Relaxed structures: amorphous Ta0.7La0.3O1.89N0.21 on 4H-SiC

The learned potential PET-MAD made the insulator by melting and quenching. DFT then relaxed each cell, the stacks only partly.

A periodic stack with two interfaces, and hydrogen caps where the channel is cut (C120H24La9N8O66Si120Ta21), relaxed in r2SCAN:
368
Lattice="9.2284 5.328 0 -9.2284 5.328 0 0 0 45.0688" pbc="T T T"
Si -0.016 0.011 0.034
Si 0.01 5.361 0.007
Si -1.534 7.985 0.047
Si 1.544 8.003 0.055
C -0.027 1.789 0.614
C 3.066 1.783 0.593
C -4.623 4.424 0.591
C 1.519 4.439 0.623
C 4.618 4.436 0.563
C -7.688 4.462 0.624
C -1.536 4.451 0.591
C -3.079 7.085 0.6
C 3.074 7.081 0.607
C 6.142 7.102 0.589
C -1.545 9.758 0.647
C 0.004 7.118 0.664
Si -0.007 1.782 2.506
Si 3.074 1.776 2.498
Si -7.688 4.446 2.518
Si -4.616 4.434 2.498
Si -1.536 4.441 2.503
Si 1.534 4.44 2.504
Si 4.615 4.439 2.487
Si 7.687 4.438 2.525
Si -3.078 7.097 2.507
Si 0.004 7.105 2.535
Si 3.079 7.097 2.502
Si 6.148 7.103 2.499
C -1.538 0.888 3.142
C 1.538 0.888 3.142
C -6.152 3.552 3.142
C -3.076 3.552 3.142
C 0 3.552 3.142
C 3.076 3.552 3.142
C 6.152 3.552 3.142
C -4.614 6.216 3.142
C -1.538 6.216 3.142
C 1.538 6.216 3.142
C 4.614 6.216 3.142
C 0 8.88 3.142
Si -1.538 0.888 5.036
Si 1.538 0.888 5.036
Si -6.152 3.552 5.036
Si -3.076 3.552 5.036
Si 0 3.552 5.036
Si 3.076 3.552 5.036
Si 6.152 3.552 5.036
Si -4.614 6.216 5.036
Si -1.538 6.216 5.036
Si 1.538 6.216 5.036
Si 4.614 6.216 5.036
Si 0 8.88 5.036
C -3.076 1.776 5.666
C 0 1.776 5.666
C 3.076 1.776 5.666
C -7.69 4.44 5.666
C -4.614 4.44 5.666
C -1.538 4.44 5.666
C 1.538 4.44 5.666
C 4.614 4.44 5.666
C 7.69 4.44 5.666
C -3.076 7.104 5.666
C 0 7.104 5.666
C 3.076 7.104 5.666
Si -3.076 1.776 7.554
Si 0 1.776 7.554
Si 3.076 1.776 7.554
Si -7.69 4.44 7.554
Si -4.614 4.44 7.554
Si -1.538 4.44 7.554
Si 1.538 4.44 7.554
Si 4.614 4.44 7.554
Si 7.69 4.44 7.554
Si -3.076 7.104 7.554
Si 0 7.104 7.554
Si 3.076 7.104 7.554
C 0 0 8.178
C -4.614 2.664 8.178
C -1.538 2.664 8.178
C 1.538 2.664 8.178
C 4.614 2.664 8.178
C -6.152 5.328 8.178
C -3.076 5.328 8.178
C 0 5.328 8.178
C 3.076 5.328 8.178
C 6.152 5.328 8.178
C -1.538 7.992 8.178
C 1.538 7.992 8.178
Si 0 0 10.071
Si -4.614 2.664 10.071
Si -1.538 2.664 10.071
Si 1.538 2.664 10.071
Si 4.614 2.664 10.071
Si -6.152 5.328 10.071
Si -3.076 5.328 10.071
Si 0 5.328 10.071
Si 3.076 5.328 10.071
Si 6.152 5.328 10.071
Si -1.538 7.992 10.071
Si 1.538 7.992 10.071
C -3.076 1.776 10.702
C 0 1.776 10.702
C 3.076 1.776 10.702
C -7.69 4.44 10.702
C -4.614 4.44 10.702
C -1.538 4.44 10.702
C 1.538 4.44 10.702
C 4.614 4.44 10.702
C 7.69 4.44 10.702
C -3.076 7.104 10.702
C 0 7.104 10.702
C 3.076 7.104 10.702
H -3.076 1.776 11.772
H 0 1.776 11.772
H 3.076 1.776 11.772
H -7.69 4.44 11.772
H -4.614 4.44 11.772
H -1.538 4.44 11.772
H 1.538 4.44 11.772
H 4.614 4.44 11.772
H 7.69 4.44 11.772
H -3.076 7.104 11.772
H 0 7.104 11.772
H 3.076 7.104 11.772
H -3.076 1.776 15.632
H 0 1.776 15.632
H 3.076 1.776 15.632
H -7.69 4.44 15.632
H -4.614 4.44 15.632
H -1.538 4.44 15.632
H 1.538 4.44 15.632
H 4.614 4.44 15.632
H 7.69 4.44 15.632
H -3.076 7.104 15.632
H 0 7.104 15.632
H 3.076 7.104 15.632
C -3.076 1.776 16.702
C 0 1.776 16.702
C 3.076 1.776 16.702
C -7.69 4.44 16.702
C -4.614 4.44 16.702
C -1.538 4.44 16.702
C 1.538 4.44 16.702
C 4.614 4.44 16.702
C 7.69 4.44 16.702
C -3.076 7.104 16.702
C 0 7.104 16.702
C 3.076 7.104 16.702
Si 0 0 17.333
Si -4.614 2.664 17.333
Si -1.538 2.664 17.333
Si 1.538 2.664 17.333
Si 4.614 2.664 17.333
Si -6.152 5.328 17.333
Si -3.076 5.328 17.333
Si 0 5.328 17.333
Si 3.076 5.328 17.333
Si 6.152 5.328 17.333
Si -1.538 7.992 17.333
Si 1.538 7.992 17.333
C 0 0 19.227
C -4.614 2.664 19.227
C -1.538 2.664 19.227
C 1.538 2.664 19.227
C 4.614 2.664 19.227
C -6.152 5.328 19.227
C -3.076 5.328 19.227
C 0 5.328 19.227
C 3.076 5.328 19.227
C 6.152 5.328 19.227
C -1.538 7.992 19.227
C 1.538 7.992 19.227
Si -3.076 1.776 19.85
Si 0 1.776 19.85
Si 3.076 1.776 19.85
Si -7.69 4.44 19.85
Si -4.614 4.44 19.85
Si -1.538 4.44 19.85
Si 1.538 4.44 19.85
Si 4.614 4.44 19.85
Si 7.69 4.44 19.85
Si -3.076 7.104 19.85
Si 0 7.104 19.85
Si 3.076 7.104 19.85
C -3.076 1.776 21.738
C 0 1.776 21.738
C 3.076 1.776 21.738
C -7.69 4.44 21.738
C -4.614 4.44 21.738
C -1.538 4.44 21.738
C 1.538 4.44 21.738
C 4.614 4.44 21.738
C 7.69 4.44 21.738
C -3.076 7.104 21.738
C 0 7.104 21.738
C 3.076 7.104 21.738
Si -1.538 0.888 22.369
Si 1.538 0.888 22.369
Si -6.152 3.552 22.369
Si -3.076 3.552 22.369
Si 0 3.552 22.369
Si 3.076 3.552 22.369
Si 6.152 3.552 22.369
Si -4.614 6.216 22.369
Si -1.538 6.216 22.369
Si 1.538 6.216 22.369
Si 4.614 6.216 22.369
Si 0 8.88 22.369
C -1.538 0.888 24.262
C 1.538 0.888 24.262
C -6.152 3.552 24.262
C -3.076 3.552 24.262
C 0 3.552 24.262
C 3.076 3.552 24.262
C 6.152 3.552 24.262
C -4.614 6.216 24.262
C -1.538 6.216 24.262
C 1.538 6.216 24.262
C 4.614 6.216 24.262
C 0 8.88 24.262
Si -3.071 1.774 24.892
Si 0.005 1.773 24.927
Si 3.073 1.779 24.921
Si -7.685 4.438 24.899
Si -4.615 4.437 24.897
Si -1.536 4.432 24.903
Si 1.535 4.439 24.918
Si 4.611 4.444 24.885
Si -3.076 7.105 24.884
Si 0.005 7.102 24.896
Si 3.073 7.104 24.881
Si -1.532 9.768 24.884
C 0.016 1.765 26.846
C 3.079 1.79 26.831
C -7.669 4.434 26.785
C -4.611 4.429 26.795
C -1.536 4.422 26.802
C 1.531 4.446 26.841
C 4.611 4.454 26.768
C -3.073 7.109 26.77
C 0.01 7.099 26.8
C 3.074 7.101 26.756
C 6.169 7.092 26.78
C -1.519 9.764 26.77
Si 4.622 2.688 27.403
Si -3.08 5.325 27.363
Si -0.022 5.326 27.443
Si 3.081 5.34 27.399
Si 6.167 5.315 27.366
Si -1.528 7.992 27.361
Si 1.558 7.992 27.423
Si 4.622 7.961 27.369
Si 0.032 10.632 27.422
Si -1.533 2.638 27.477
Si 1.542 2.672 27.525
Si -6.145 5.336 27.451
O 4.748 2.865 29.027
O 6.209 5.23 29.011
O -3.059 5.409 29.017
O 4.567 7.822 29.01
O -1.502 7.985 29.041
O -1.588 2.57 29.108
O 1.51 2.78 29.148
O -6.118 5.342 29.067
O -0.196 5.369 29.107
O 3.087 5.486 29.07
O 0.103 10.418 29.063
N 1.594 7.975 29.188
Ta 2.991 7.045 30.18
Ta 5.935 3.682 30.339
Ta -1.688 6.078 30.304
Ta 0.109 8.976 30.343
La -2.723 1.625 30.765
La -4.875 4.969 30.804
La 0.852 3.794 30.985
O -3.11 7.173 31.088
O -1.567 9.687 31.051
O -0.346 7.164 31.219
O -1.766 4.592 31.323
O 5 4.852 31.33
O 4.219 7.949 31.376
O 1.99 6.22 31.631
O 1.305 9.045 31.749
O -0.626 2.271 32.431
O 2.38 3.574 32.876
O -5.209 5.789 32.945
Ta 0.87 7.218 32.97
O -0.696 8.186 33.58
N 0.14 5.696 33.878
O 8.802 5.331 34.109
Ta -0.732 1.839 34.217
Ta 3.287 3.98 34.403
O 1.982 7.78 34.434
O 4.467 5.446 34.488
O -2.851 5.336 34.565
Ta -4.633 5.957 34.647
O -2.526 1.594 34.769
N -4.684 7.91 34.814
Ta -0.687 9.128 35.203
O -0.936 3.546 35.27
Ta -1.062 5.486 35.268
O -5.871 4.741 35.427
O 0.713 1.774 35.59
O 2.022 4.166 35.809
Ta 5.577 6.024 36.039
O -1.643 7.321 35.962
N 7.009 4.536 36.118
Ta 2.654 8.471 36.162
O 4.169 7.345 36.266
O 0.755 9.259 36.36
Ta -3.434 8.187 36.637
Ta 0.488 3.193 36.832
O 4.613 4.429 36.943
O -4.316 6.492 36.88
O -0.171 5.083 37.066
O 1.907 7.251 37.614
O -6.197 4.06 37.938
O 6.125 6.588 37.929
O -0.759 2.473 38.129
O 1.881 2.93 38.099
La 2.774 5.205 38.17
O -3.014 4.298 38.346
O -2.943 8.193 38.423
La -6.08 6.292 38.612
La 7.823 4.838 38.833
O -0.249 8.114 38.812
Ta -2.397 2.828 39.138
Ta 1.566 8.632 39.071
O -8.148 5.12 39.183
La -1.636 6.239 39.22
O 2.741 4.744 40.342
O -3.526 2.226 40.695
N -1.618 3.953 40.673
N 2.499 8.108 40.69
O 6.392 4.605 40.837
O -5.756 7.007 40.808
O -0.928 1.061 40.858
O 0.152 6.213 40.893
O -2.935 6.85 41.08
O -0.341 8.96 41.332
O -4.56 4.601 41.371
La 0.934 3.917 41.676
La 4.423 5.607 41.683
Ta -2.902 3.567 42.032
Ta 7.833 5.083 42.038
Ta -4.451 6.51 42.008
Ta -6.125 3.546 42.337
Ta 0.063 7.364 42.363
N 4.535 7.931 43.222
O 1.432 2.693 43.423
O -1.724 2.805 43.378
O -3.139 5.218 43.363
O 2.976 5.207 43.386
O -6.101 5.295 43.37
O 6.313 5.348 43.391
O 0.025 5.577 43.425
O -4.556 7.843 43.398
N 1.589 8.058 43.38
O 9.103 5.351 43.485
O -1.433 7.96 43.461
Si -1.56 2.678 45.042
Si 1.509 2.67 45.026
Si -3.083 5.306 45.04
Si 3.041 5.295 45.004
Si 6.177 5.323 45.047
Si -4.615 7.979 45.044
Si 4.594 7.958 45.004
Si -6.157 5.343 45.056

A periodic stack with two interfaces, and hydrogen caps where the channel is cut (C120H24La9N8O66Si120Ta21), relaxed in r2SCAN:
368
Lattice="9.2284 5.328 0 -9.2284 5.328 0 0 0 44.5903" pbc="T T T"
Si -1.56 2.705 -0.004
Si 1.553 2.68 0.033
Si 4.61 2.699 0.008
Si 0.009 5.296 0.004
Si -6.135 5.366 0.023
Si -3.094 5.354 0.043
Si 3.06 5.358 0.029
Si 6.082 5.386 0.019
Si -4.635 2.702 0.052
C 7.671 4.449 0.491
C -3.087 1.815 0.641
C -0.024 1.788 0.572
C -7.708 4.478 0.555
C -1.551 4.461 0.634
C 1.547 4.453 0.649
C -3.069 7.122 0.624
C 0.014 7.094 0.605
C 3.057 7.141 0.625
C 3.081 1.792 0.66
C -4.621 4.459 0.661
C 4.591 4.471 0.65
Si -3.076 1.783 2.524
Si -0.007 1.771 2.486
Si 3.078 1.777 2.522
Si -7.698 4.449 2.48
Si -4.616 4.442 2.533
Si -1.539 4.443 2.518
Si 1.542 4.443 2.522
Si 4.608 4.442 2.522
Si 7.689 4.44 2.461
Si -3.072 7.106 2.509
Si 0.003 7.1 2.499
Si 3.07 7.112 2.515
C -1.538 0.888 3.142
C 1.538 0.888 3.142
C -6.152 3.552 3.142
C -3.076 3.552 3.142
C 0 3.552 3.142
C 3.076 3.552 3.142
C 6.152 3.552 3.142
C -4.614 6.216 3.142
C -1.538 6.216 3.142
C 1.538 6.216 3.142
C 4.614 6.216 3.142
C 0 8.88 3.142
Si -1.538 0.888 5.036
Si 1.538 0.888 5.036
Si -6.152 3.552 5.036
Si -3.076 3.552 5.036
Si 0 3.552 5.036
Si 3.076 3.552 5.036
Si 6.152 3.552 5.036
Si -4.614 6.216 5.036
Si -1.538 6.216 5.036
Si 1.538 6.216 5.036
Si 4.614 6.216 5.036
Si 0 8.88 5.036
C -3.076 1.776 5.666
C 0 1.776 5.666
C 3.076 1.776 5.666
C -7.69 4.44 5.666
C -4.614 4.44 5.666
C -1.538 4.44 5.666
C 1.538 4.44 5.666
C 4.614 4.44 5.666
C 7.69 4.44 5.666
C -3.076 7.104 5.666
C 0 7.104 5.666
C 3.076 7.104 5.666
Si -3.076 1.776 7.554
Si 0 1.776 7.554
Si 3.076 1.776 7.554
Si -7.69 4.44 7.554
Si -4.614 4.44 7.554
Si -1.538 4.44 7.554
Si 1.538 4.44 7.554
Si 4.614 4.44 7.554
Si 7.69 4.44 7.554
Si -3.076 7.104 7.554
Si 0 7.104 7.554
Si 3.076 7.104 7.554
C 0 0 8.178
C -4.614 2.664 8.178
C -1.538 2.664 8.178
C 1.538 2.664 8.178
C 4.614 2.664 8.178
C -6.152 5.328 8.178
C -3.076 5.328 8.178
C 0 5.328 8.178
C 3.076 5.328 8.178
C 6.152 5.328 8.178
C -1.538 7.992 8.178
C 1.538 7.992 8.178
Si 0 0 10.071
Si -4.614 2.664 10.071
Si -1.538 2.664 10.071
Si 1.538 2.664 10.071
Si 4.614 2.664 10.071
Si -6.152 5.328 10.071
Si -3.076 5.328 10.071
Si 0 5.328 10.071
Si 3.076 5.328 10.071
Si 6.152 5.328 10.071
Si -1.538 7.992 10.071
Si 1.538 7.992 10.071
C -3.076 1.776 10.702
C 0 1.776 10.702
C 3.076 1.776 10.702
C -7.69 4.44 10.702
C -4.614 4.44 10.702
C -1.538 4.44 10.702
C 1.538 4.44 10.702
C 4.614 4.44 10.702
C 7.69 4.44 10.702
C -3.076 7.104 10.702
C 0 7.104 10.702
C 3.076 7.104 10.702
H -3.076 1.776 11.772
H 0 1.776 11.772
H 3.076 1.776 11.772
H -7.69 4.44 11.772
H -4.614 4.44 11.772
H -1.538 4.44 11.772
H 1.538 4.44 11.772
H 4.614 4.44 11.772
H 7.69 4.44 11.772
H -3.076 7.104 11.772
H 0 7.104 11.772
H 3.076 7.104 11.772
H -3.076 1.776 15.632
H 0 1.776 15.632
H 3.076 1.776 15.632
H -7.69 4.44 15.632
H -4.614 4.44 15.632
H -1.538 4.44 15.632
H 1.538 4.44 15.632
H 4.614 4.44 15.632
H 7.69 4.44 15.632
H -3.076 7.104 15.632
H 0 7.104 15.632
H 3.076 7.104 15.632
C -3.076 1.776 16.702
C 0 1.776 16.702
C 3.076 1.776 16.702
C -7.69 4.44 16.702
C -4.614 4.44 16.702
C -1.538 4.44 16.702
C 1.538 4.44 16.702
C 4.614 4.44 16.702
C 7.69 4.44 16.702
C -3.076 7.104 16.702
C 0 7.104 16.702
C 3.076 7.104 16.702
Si 0 0 17.333
Si -4.614 2.664 17.333
Si -1.538 2.664 17.333
Si 1.538 2.664 17.333
Si 4.614 2.664 17.333
Si -6.152 5.328 17.333
Si -3.076 5.328 17.333
Si 0 5.328 17.333
Si 3.076 5.328 17.333
Si 6.152 5.328 17.333
Si -1.538 7.992 17.333
Si 1.538 7.992 17.333
C 0 0 19.227
C -4.614 2.664 19.227
C -1.538 2.664 19.227
C 1.538 2.664 19.227
C 4.614 2.664 19.227
C -6.152 5.328 19.227
C -3.076 5.328 19.227
C 0 5.328 19.227
C 3.076 5.328 19.227
C 6.152 5.328 19.227
C -1.538 7.992 19.227
C 1.538 7.992 19.227
Si -3.076 1.776 19.85
Si 0 1.776 19.85
Si 3.076 1.776 19.85
Si -7.69 4.44 19.85
Si -4.614 4.44 19.85
Si -1.538 4.44 19.85
Si 1.538 4.44 19.85
Si 4.614 4.44 19.85
Si 7.69 4.44 19.85
Si -3.076 7.104 19.85
Si 0 7.104 19.85
Si 3.076 7.104 19.85
C -3.076 1.776 21.738
C 0 1.776 21.738
C 3.076 1.776 21.738
C -7.69 4.44 21.738
C -4.614 4.44 21.738
C -1.538 4.44 21.738
C 1.538 4.44 21.738
C 4.614 4.44 21.738
C 7.69 4.44 21.738
C -3.076 7.104 21.738
C 0 7.104 21.738
C 3.076 7.104 21.738
Si -1.538 0.888 22.368
Si 1.538 0.888 22.368
Si -6.152 3.552 22.368
Si -3.076 3.552 22.368
Si 0 3.552 22.368
Si 3.076 3.552 22.368
Si 6.152 3.552 22.368
Si -4.614 6.216 22.368
Si -1.538 6.216 22.368
Si 1.538 6.216 22.368
Si 4.614 6.216 22.368
Si 0 8.88 22.368
C -1.538 0.888 24.262
C 1.538 0.888 24.262
C -6.152 3.552 24.262
C -3.076 3.552 24.262
C 0 3.552 24.262
C 3.076 3.552 24.262
C 6.152 3.552 24.262
C -4.614 6.216 24.262
C -1.538 6.216 24.262
C 1.538 6.216 24.262
C 4.614 6.216 24.262
C 0 8.88 24.262
Si -0.001 1.77 24.886
Si -4.612 4.437 24.896
Si -1.535 4.44 24.885
Si 1.545 4.43 24.917
Si 4.609 4.44 24.886
Si 7.688 4.439 24.891
Si -6.155 7.1 24.897
Si -3.073 7.095 24.905
Si 0.009 7.098 24.895
Si 3.076 7.1 24.903
Si 6.151 7.102 24.879
Si 1.539 9.759 24.885
C -0.007 1.746 26.784
C -4.603 4.424 26.796
C -1.521 4.423 26.762
C 1.556 4.397 26.848
C 4.609 4.429 26.759
C -6.155 7.078 26.787
C -3.062 7.075 26.823
C 0.027 7.076 26.781
C 3.083 7.082 26.813
C 6.161 7.089 26.757
C 1.542 9.738 26.765
C -1.546 9.754 26.798
Si 1.531 2.599 27.435
Si -1.538 2.651 27.356
Si 4.605 2.662 27.403
Si -6.155 5.302 27.4
Si -3.046 5.282 27.419
Si 0.007 5.298 27.443
Si 3.094 5.301 27.438
Si 6.128 5.318 27.391
Si -1.503 7.965 27.368
Si 1.547 7.971 27.44
Si 4.637 7.97 27.4
Si 0.011 10.62 27.369
O -1.638 2.728 29.01
O 4.569 2.724 29.002
O -6.23 5.22 29.038
O 5.95 5.408 29.016
O -1.334 7.995 29.005
O 0.073 10.557 29.034
O 1.39 2.357 29.079
O -2.993 5.124 29.087
O 0.018 5.275 29.052
O 3.175 5.393 29.129
O 1.589 8.009 29.116
N -4.553 2.639 29.153
Ta -2.839 3.436 30.292
Ta 4.631 6.116 30.299
Ta 1.23 1.011 30.446
Ta -6.049 3.53 30.362
Ta -0.503 8.978 30.43
La -3.844 6.918 30.664
La 1.211 5.747 30.839
O -7.682 4.461 31.037
O -4.485 4.35 31.137
O -6.261 6.752 31.17
O 6.209 7.064 31.208
O -2.243 8.839 31.177
O 8.459 5.439 31.333
N 3.281 7.215 31.346
O -1.746 3.991 31.807
O 5.047 4.983 31.793
N 0.021 7.695 31.795
O 0.757 2.07 31.943
O 2.25 4.328 32.422
Ta 6.86 5.168 32.41
Ta 2.498 2.576 32.757
O -2.748 6.073 32.78
O -4.755 7.693 32.884
Ta -2.342 4.416 33.614
Ta 0.071 8.288 33.615
O -3.911 3.401 33.814
O 1.956 7.867 33.797
N -2.211 8.871 33.857
O 0.324 10.076 33.871
O 7.088 6.194 33.955
Ta -3.361 7.391 34.192
Ta 3.748 7.613 34.182
O 4.163 5.882 34.383
O 2.135 2.042 34.516
O -0.815 4.051 34.693
O -0.3 6.898 34.877
O -2.631 5.741 35.216
La 0.039 1.063 35.395
N -4.608 7.968 35.542
La 5.718 4.993 35.872
O 3.638 8.062 35.971
Ta -0.62 5.528 36.147
O -6.743 5.327 36.155
Ta -6.02 7.065 36.493
O 1.19 5.321 36.62
O -2.111 1.439 36.706
O 1.527 2.698 36.942
O -0.477 9.789 36.922
Ta -5.559 4.04 37.435
O -1.274 4.153 37.447
O -4.818 5.849 37.538
O -0.976 6.819 37.59
O -2.984 8.37 37.605
O 3.928 5.092 37.789
Ta 2.197 4.296 37.924
Ta -2.115 2.586 38.152
N -3.869 3.427 38.221
Ta -1.118 8.733 38.243
O 3.503 2.749 38.28
O 2.438 9.203 38.727
La -2.934 5.706 38.862
Ta 5.1 3.666 39.132
O 6.912 4.618 39.242
O -0.959 1.89 39.41
O 1.412 4.517 39.564
O -0.219 8.448 39.928
N -3.711 7.543 40.25
O -1.712 4.411 40.543
O 4.651 4.876 40.565
O -3.453 2.085 40.838
O -4.436 4.792 40.793
O -6.6 6.725 40.801
O 2.882 7.175 40.786
La -7.009 4.248 41.131
La 0.446 2.675 41.222
La 0.57 6.494 41.376
Ta -3.027 3.735 41.712
La 7.247 4.26 41.662
Ta 4.296 6.39 41.69
Ta -4.925 6.673 41.692
O -0.049 0.053 42.743
N 4.597 2.674 42.916
O -1.692 2.843 42.917
O -1.394 7.797 42.883
O 1.478 8.062 42.897
O -4.609 2.725 42.963
O 1.562 2.696 43.025
O 0.045 5.141 42.964
O -3.199 5.29 42.976
O -5.983 5.382 42.97
O 3.104 5.544 42.97
O 5.872 5.559 42.972
Si -0.008 0.038 44.418
Si -1.517 7.937 44.525
Si 1.52 8.024 44.545
